Relaxed surfaces of Hg2InBi5 (Cm)

Miller indices refer to the conventional cell with roughly a = 9.8 Å, b = 9.0 Å, c = 7.2 Å, beta = 128.1°. A slab's termination, or an adsorbate's site, needn't be the most stable one. Unless it was free, the lattice is the bulk crystal's, which may come from another functional.

A (010) slab (15 Bi, 6 Hg and 3 In atoms), relaxed in r2SCAN+rVV10 with the first 8 atoms held:
24
Lattice="7.1526 0 0 -1.3839 7.6597 0 0 0 27.1072" pbc="T T F"
Bi 1.523 2.507 11.622
Bi 4.603 1.59 11.937
Hg 0.115 0.158 13.554
Hg -0.647 4.02 13.554
Bi 3.471 4.65 13.554
In 1.508 7.057 13.554
Bi 4.603 1.59 15.171
Bi 1.523 2.507 15.485
Bi -0.232 4.981 7.798
Bi 3.921 5.868 7.833
Hg 3.756 0.794 8.297
Bi 0.913 0.684 9.143
In 5.726 2.69 9.216
Hg 2.609 3.692 9.169
Bi 0.218 5.739 10.727
Bi 4.287 6.384 10.942
Bi 4.287 6.384 16.165
Bi 0.218 5.739 16.38
In 5.726 2.69 17.892
Hg 2.609 3.692 17.939
Bi 0.913 0.684 17.965
Hg 3.756 0.794 18.81
Bi -0.232 4.981 19.309
Bi 3.921 5.868 19.274

A (110) slab (10 Bi, 4 Hg and 2 In atoms), relaxed in RPBE with the first 11 atoms held:
16
Lattice="6.7817 0 0 3.3295 6.5535 0 0 0 25.5751" pbc="T T F"
Hg 2.847 1.714 5.713
Bi 2.743 4.692 6.285
Bi 6.39 5.348 6.49
In 5.776 2.905 8.519
Hg 6.671 0.057 8.893
Bi 2.476 3.171 9.001
Bi 6.51 6.545 9.42
Bi 4.646 4.313 11.148
Hg 7.912 4.876 11.927
Bi 5.842 1.394 12.055
Bi 2.219 1.927 12.397
In 5.139 6.14 14.46
Bi 8.709 6.546 14.962
Bi 2.629 3.307 15.159
Hg 5.805 3.592 15.75
Bi 0.723 1.417 16.873

A (110) slab (15 Bi, 6 Hg and 3 In atoms), relaxed in r2SCAN+rVV10 with the first 12 atoms held:
24
Lattice="6.5021 0 0 3.3292 6.4103 0 0 0 31.0107" pbc="T T F"
Bi 4.616 4.202 12.235
Hg 7.751 4.658 13.003
Bi 5.654 1.28 13.132
Bi 2.223 1.755 13.478
In 5.006 5.704 15.292
Hg 5.789 2.993 15.866
Bi 8.365 6.058 15.882
Bi 2.476 2.925 16.367
Bi 0.718 0.729 18.008
Hg 3.853 1.185 18.776
Bi 5.086 4.217 18.906
Bi 8.157 4.692 19.251
Hg 2.725 1.639 7.084
Bi 2.679 4.521 7.452
Bi 6.094 5.161 7.489
In 5.551 2.775 9.571
Hg 6.347 0.039 10.106
Bi 2.354 3.13 10.181
Bi 6.324 6.314 10.331
In 1.294 2.39 21.224
Bi 4.56 2.672 21.679
Hg 5.275 6.127 21.861
Bi 8.629 5.994 22.006
Bi 6.669 4.073 23.526

A (001) slab (15 Bi, 6 Hg and 3 In atoms), relaxed in r2SCAN+rVV10 with the first 8 atoms held:
24
Lattice="6.5021 0 0 -0.5686 6.4772 0 0 0 28.9245" pbc="T T F"
In 3.532 2.721 12.943
Bi 0.173 2.034 12.992
Hg 0.787 5.235 13.049
Bi 3.922 6.127 12.992
Bi 2.732 0.116 15.693
Bi 6.056 3.745 15.693
Hg 5.921 0.532 15.981
Bi 2.985 3.222 15.96
Hg 4.915 1.454 6.648
In 0.547 5.455 7.224
Bi 1.613 2.327 7.686
Bi 3.757 4.667 7.686
Bi 3.387 0.36 9.799
Bi 5.871 3.071 9.799
Bi -0.246 6.182 10.333
Hg 2.558 3.613 10.486
Bi 0.58 3.201 18.7
Bi 2.796 5.619 18.7
In -0.427 6.347 18.801
Hg 4.026 2.269 18.876
Hg 2.789 3.401 21.537
Bi 2.865 0.184 21.571
Bi 6.001 3.607 21.571
Bi 6.365 0.126 21.818

A (11-1) slab (20 Bi, 8 Hg and 4 In atoms), relaxed in r2SCAN+rVV10 with the first 6 atoms held:
32
Lattice="6.5021 0 0 -2.6043 6.7374 0 0 0 34.604" pbc="T T F"
Hg 4.578 3.11 16.139
Hg 0.012 6.536 16.189
Bi 3.201 6.072 16.388
In 1.833 1.688 18.216
Bi 5.192 1.365 18.823
Bi -0.692 4.563 18.804
Bi 2.991 5.539 7.412
Bi 3.12 2.029 7.915
Bi -0.72 4.409 8.134
In 0.27 1.384 8.266
Bi 1.149 6.344 9.694
Hg 2.431 3.072 10.606
Bi -0.842 2.984 10.858
Hg -2.042 6.601 10.903
In 2.333 5.04 12.691
Bi 2.517 1.308 13.291
Bi -0.763 4.91 13.436
Bi 5.584 1.162 13.885
Bi 1.459 3.507 15.34
Bi 2.395 4.487 19.431
Bi 0.909 0.117 20.807
Hg 1.431 6.681 21.496
Hg -0.688 3.138 21.65
Bi 2.478 2.744 21.966
In -1.399 5.159 23.638
Bi 1.98 5.025 24.09
Bi 5.239 1.487 24.327
Bi 1.65 1.075 25.249
Bi 3.792 3.566 26.298
Hg 0.586 3.61 26.708
Hg 2.173 6.713 27.37
Bi -1.122 5.902 27.622

A (110) slab (30 Bi, 12 Hg and 6 In atoms), relaxed in r2SCAN+rVV10 with the first 24 atoms held:
48
Lattice="7.2233 0 0 1.2297 11.5406 0 0 0 31.7793" pbc="T T F"
Bi 2.86 3.611 12.235
Bi 7.087 9.381 12.235
Hg 4.709 1.039 13.003
Hg 1.713 6.809 13.003
Bi 0.745 1.342 13.132
Bi 4.972 7.113 13.132
Bi 6.809 4.606 13.478
Bi 3.812 10.376 13.478
In 4.372 3.957 15.292
In 1.376 9.727 15.292
Bi 6.235 1.139 15.882
Hg 2.328 2.012 15.866
Bi 3.238 6.909 15.882
Hg 6.555 7.782 15.866
Bi 0.741 4.921 16.367
Bi 4.967 10.691 16.367
Bi 5.204 5.469 18.008
Bi 2.208 11.239 18.008
Hg 7.054 2.897 18.776
Hg 4.057 8.667 18.776
Bi 3.09 3.201 18.906
Bi 7.316 8.971 18.906
Bi 4.927 0.694 19.251
Bi 1.93 6.464 19.251
Hg 3.825 9.758 7.204
Bi 2.102 5.398 7.412
Bi 6.375 11.173 7.451
Bi 4.206 2.579 7.605
Bi 1.288 8.357 7.665
Hg 4.295 5.755 9.31
In 1.999 2.124 9.583
Hg 0.126 0.014 9.753
In 6.166 7.805 9.752
Bi 0.772 4.978 10.093
Bi 5.097 10.862 10.234
Bi 5.458 3.037 10.345
Bi 2.55 8.76 10.463
In 6.737 5.612 20.866
In 4.062 11.044 21.157
Bi 5.613 8.269 21.655
Bi 1.746 3.267 21.778
Hg 4.902 3.749 21.817
Hg 1.639 9.732 21.778
Bi 6.353 1.064 21.969
Bi 2.931 6.342 22.176
Bi 3.599 1.311 23.448
Bi 7.848 7.765 23.704
Hg 6.24 10.302 24.622

A (42-1) slab (30 Bi, 12 Hg and 6 In atoms), relaxed in r2SCAN+rVV10 with the first 16 atoms held:
48
Lattice="7.2233 0 0 -4.1114 16.4959 0 0 0 26.0297" pbc="T T F"
Bi 1.468 8.773 11.269
Hg 3.595 11.003 11.595
Bi -0.369 11.242 11.822
Bi 1.745 13.682 11.775
Bi 5.62 2.652 12.066
Bi 0.894 4.684 12.308
Hg 4.21 5.508 12.598
In -0.969 7.53 12.741
Bi -1.529 14.179 13.288
Hg 0.598 16.409 13.614
Bi 0.745 0.152 13.842
Bi 2.86 2.591 13.795
Bi 2.623 8.058 14.085
Bi -2.103 10.09 14.327
Hg 1.213 10.913 14.617
In 3.258 12.936 14.761
Bi 3.235 13.974 7.292
Hg -1.883 16.452 7.441
Bi 1.308 16.327 7.542
Bi 3.51 10.132 7.847
Bi 0.195 2.036 8.367
Bi 0.37 8.05 8.504
Hg -1.152 11.433 8.462
In 1.547 12.114 8.972
Bi 4.589 3.328 9.243
Hg -0.685 5.459 9.378
Bi 2.657 5.904 9.834
Bi 4.775 8.328 9.943
Bi -2.626 13.961 10.006
Bi 0.006 15.864 10.286
Hg 0.056 0.053 10.801
In 2.201 2.048 10.796
Hg 1.598 5.408 15.258
Bi -0.15 3.022 15.477
Bi -0.296 7.938 15.788
Bi 4.726 5.229 15.932
Bi -0.539 13.638 16.151
Bi 2.108 15.395 16.417
In 4.441 1.678 16.474
Hg -1.858 16.225 16.82
Bi 3.724 8.625 17.039
Bi 1.807 11.003 17.518
Bi 3.876 13.228 17.825
In 2.024 6.264 18.004
Hg -1.278 10.653 18.04
Bi 1.128 2.167 18.101
Bi 3.732 3.781 18.593
Hg -0.52 5.012 18.57

A (310) slab (25 Bi, 10 Hg and 5 In atoms), relaxed in r2SCAN+rVV10 with the first 20 atoms held:
40
Lattice="7.1526 0 0 2.8843 13.7214 0 0 0 29.1353" pbc="T T F"
Bi 1.523 2.555 11.988
In 5.776 5.118 11.993
Bi 3.471 9.733 12.134
Bi 7.487 12.613 12.098
Hg 2.999 5.331 12.724
Bi 4.408 12.566 13.067
Bi 7.487 7.283 13.647
Hg 6.505 1.122 13.98
Bi 4.408 7.841 14.44
In 8.66 10.405 14.445
Bi 3.471 1.298 14.585
Bi 7.487 4.178 14.55
Hg 5.883 10.617 15.176
Bi 4.408 4.131 15.518
Bi 3.219 12.569 16.099
Hg 2.237 6.408 16.432
In 1.508 1.97 16.897
Bi 7.292 13.127 16.892
Bi 6.355 6.584 17.037
Bi 3.219 9.464 17.002
Bi 6.638 13.569 7.523
Bi 5.735 1.97 8.407
Hg 3.384 3.612 8.816
Bi 7.436 11.264 9.332
Bi 7.902 4.47 9.633
Hg 2.975 12.279 9.845
In 2.315 0.215 10.039
Bi 8.606 7.315 10.772
Hg 6.005 8.819 10.894
Bi 4.858 1.914 11.325
Bi 7.386 9.485 17.843
Hg 5.975 1.925 17.892
Bi 3.203 4.084 18.532
Bi 7.254 4.571 19.133
Hg 4.758 11.736 19.18
Bi 3.264 1.027 19.256
In 4.683 7.852 19.261
Hg 2.496 6.886 20.509
Bi 6.76 9.21 20.797
Bi 7.146 6.306 21.655

A (310) slab (40 Bi, 16 Hg and 8 In atoms), relaxed in r2SCAN+rVV10 with the first 16 atoms held:
64
Lattice="7.1526 0 0 2.8843 13.7214 0 0 0 36.4906" pbc="T T F"
Bi 3.219 12.569 16.099
Hg 2.237 6.408 16.432
In 1.508 1.97 16.897
Bi 7.292 13.127 16.892
Bi 6.355 6.584 17.037
Bi 3.219 9.464 17.002
Hg 5.883 2.182 17.627
Bi 7.292 9.418 17.97
Bi 3.219 4.134 18.551
Hg 5.121 11.695 18.884
Bi 7.292 4.692 19.344
In 4.392 7.256 19.349
Bi 3.219 1.029 19.454
Bi 9.239 11.871 19.489
Hg 1.615 7.469 20.079
Bi 7.292 0.983 20.422
Bi 3.641 0.036 7.612
Bi 5.822 1.949 8.509
Hg 3.65 3.81 8.786
Bi 7.302 11.345 9.276
Bi 8.103 4.578 9.487
Hg 2.819 12.378 9.728
In 2.104 0.349 10.078
Bi 8.61 7.41 10.702
Hg 6.027 8.757 10.77
Bi 5.038 1.924 11.448
Bi 1.934 2.851 11.793
In 5.896 5.128 11.889
Bi 3.532 9.769 11.859
Bi 7.297 12.62 12.058
Hg 3.203 5.607 12.938
Bi 4.237 12.639 12.968
Bi 7.663 7.329 13.654
Hg 6.611 1.237 14.193
Bi 4.574 8.137 14.288
In 8.736 10.412 14.38
Bi 7.429 4.226 14.504
Bi 3.436 1.29 14.655
Hg 5.946 10.777 15.194
Bi 4.426 4.139 15.514
Bi 6.167 9.39 20.997
Hg 5.046 3.238 21.336
Bi 3.094 9.973 21.685
In 7.272 12.557 21.701
Bi 5.979 6.254 21.873
Bi 1.982 3.458 22.01
Hg 4.455 12.699 22.331
Bi 2.823 6.316 23.055
Bi 5.942 1.006 23.483
Hg 8.11 8.653 23.883
Bi 2.863 1.256 24.153
Bi 9.122 11.656 24.307
In 7.264 3.909 24.35
Bi 5.048 8.674 24.405
Bi 6.107 11.646 25.129
Hg 4.617 3.915 25.355
Bi 1.897 6.109 26.052
Bi 5.908 6.69 26.539
Hg 0.373 0.093 26.646
Bi 2.01 3.015 26.602
In 3.44 10.059 26.579
Hg 8.409 9.013 27.767
Bi 5.489 11.445 28.107
Bi 5.926 8.551 28.982

A (20-1) slab (15 Bi, 6 Hg and 3 In atoms), relaxed in r2SCAN+rVV10 with the first 8 atoms held:
24
Lattice="7.2233 0 0 -1.8822 6.9737 0 0 0 27.9828" pbc="T T F"
Bi 2.582 3.555 12.007
In 0.146 5.42 12.488
Hg 4.709 1.925 13.564
Bi 0.745 1.862 13.888
Bi 3.738 5.769 13.888
Bi -0.988 4.253 15.262
Bi 0.978 6.82 15.262
Hg 2.328 3.749 15.976
Bi -1.557 6.724 7.151
In 4.927 1.759 7.648
Hg 0.68 5.011 8.112
Bi 1.314 1.996 8.972
Bi 3.756 5.185 8.972
Bi 3.994 0.5 10.454
Bi 5.899 2.987 10.454
Hg -1.859 6.956 11.191
Bi 6.769 0.348 16.816
In 4.355 2.197 17.354
Hg -0.251 5.724 18.412
Bi 0.737 2.64 18.588
Bi 2.985 5.575 18.588
Bi 3.143 1.129 20.006
Bi 5.07 3.645 20.006
Hg 6.695 0.405 20.642

A (130) slab (20 Bi, 8 Hg and 4 In atoms), relaxed in r2SCAN+rVV10 with the first 16 atoms held:
32
Lattice="7.1526 0 0 1.5005 12.3004 0 0 0 27.5137" pbc="T T F"
Hg 6.505 3.755 11.436
Bi 3.471 4.343 11.661
Bi 3.219 9.217 11.793
Bi 7.292 10.186 11.827
Bi 4.603 0.908 12.079
In 1.508 6.592 12.52
Bi 1.523 1.652 12.7
Hg 5.883 7.303 12.792
Hg 5.121 10.91 14.171
Bi 2.087 11.498 14.396
Bi 7.487 4.072 14.528
Bi 4.408 5.041 14.562
Bi 3.219 8.063 14.814
In 5.776 1.446 15.256
Bi 7.292 8.807 15.435
Hg 2.999 2.157 15.527
Bi 7.83 12.086 7.802
Bi 6.517 9.535 8.871
Bi 4.279 1.595 9.027
Hg 1.697 7.834 9.081
Bi 4.285 6.916 9.996
In 4.314 11.497 10.016
Hg 0.241 0.465 10.352
Bi 6.831 6.228 17.141
Bi 3.199 11.93 17.213
Bi 6.252 11.094 17.332
Bi 0.585 2.839 17.357
Hg 2.736 4.999 17.636
In 4.128 7.462 17.669
Hg 1.971 9.522 18.293
Bi 5.371 9.331 19.64
Bi 7.753 7.484 19.759
